Relaxed structures: R-3m Sb(0001) on P-6m2 ZrTe(11-20)

3 cells of Sb(0001) on 2 of ZrTe(11-20), with [1-100] along [1-101]; the film is strained by +3.3% and +0.9% in the plane and −2.9% along its normal. The learned potential PET-MAD placed the film on the substrate, for up to three pairs of terminations. DFT then relaxed up to 6 Å on each side of the interface, with the rest of the substrate held and the rest of the film rigid, and the same atoms of each slab alone.

The interface (Sb24Te14Zr14), relaxed in r2SCAN+rVV10:
52
Lattice="3.8735 6.5565 0 -3.8735 6.5565 0 0 0 40.32" pbc="T T F"
Te -1.938 4.064 6.796
Te 1.936 4.064 6.796
Zr -0.004 6.012 7.693
Zr -0.004 12.568 7.693
Zr 0.001 3.297 9.015
Zr 0.001 9.854 9.015
Te -1.938 7.626 9.051
Te 1.936 7.626 9.051
Te -1.937 4.335 10.939
Te 1.936 4.335 10.939
Zr 0 6.511 10.957
Zr 0 13.068 10.957
Zr 0 3.278 12.844
Te -1.937 7.649 12.844
Te 1.937 7.649 12.844
Zr 0 9.835 12.844
Zr 0.003 0.005 14.726
Te -1.953 4.376 14.726
Te 1.957 4.374 14.727
Zr 0.002 6.548 14.763
Zr 0.002 3.307 16.561
Zr 0.009 9.826 16.633
Te -1.964 7.602 16.701
Te 1.987 7.633 16.662
Zr 0.075 6.265 18.262
Te 1.933 4.136 18.604
Te -1.919 4.212 18.629
Zr -0.052 12.911 18.554
Sb -0.394 1.949 20.67
Sb -0.195 6.953 21.129
Sb -0.164 11.524 21.305
Sb 1.198 9.102 22.417
Sb 1.094 4.729 22.527
Sb -2.694 7.062 22.659
Sb 2.429 6.896 24.661
Sb -1.363 4.792 24.751
Sb -1.382 9.185 24.75
Sb -0.08 2.611 26.206
Sb -0.08 6.982 26.206
Sb -0.08 11.353 26.206
Sb 1.211 4.797 28.402
Sb -2.663 6.982 28.402
Sb 1.211 9.168 28.402
Sb -1.36 4.794 29.851
Sb 2.514 6.979 29.851
Sb -1.36 9.165 29.851
Sb -0.036 2.614 32.128
Sb -0.036 6.985 32.128
Sb -0.036 11.356 32.128
Sb 1.273 4.798 33.585
Sb -2.6 6.983 33.585
Sb 1.273 9.169 33.585

The strained slab of R-3m Sb(0001) alone (Sb24), relaxed in r2SCAN+rVV10:
24
Lattice="3.8735 6.5565 0 -3.8735 6.5565 0 0 0 25.6" pbc="T T F"
Sb -0.13 2.537 6.497
Sb -0.13 6.91 6.497
Sb -0.131 11.28 6.497
Sb 1.169 4.723 7.981
Sb -2.703 6.908 7.981
Sb 1.171 9.095 7.982
Sb -1.378 4.722 10.248
Sb 2.496 6.908 10.248
Sb -1.378 9.093 10.248
Sb -0.078 2.537 11.707
Sb -0.078 6.908 11.707
Sb -0.078 11.279 11.707
Sb 1.213 4.722 13.904
Sb -2.66 6.908 13.904
Sb 1.213 9.093 13.904
Sb -1.358 4.719 15.352
Sb 2.516 6.905 15.352
Sb -1.358 9.09 15.352
Sb -0.034 2.54 17.629
Sb -0.034 6.911 17.629
Sb -0.034 11.282 17.629
Sb 1.275 4.723 19.086
Sb -2.598 6.908 19.086
Sb 1.275 9.094 19.086
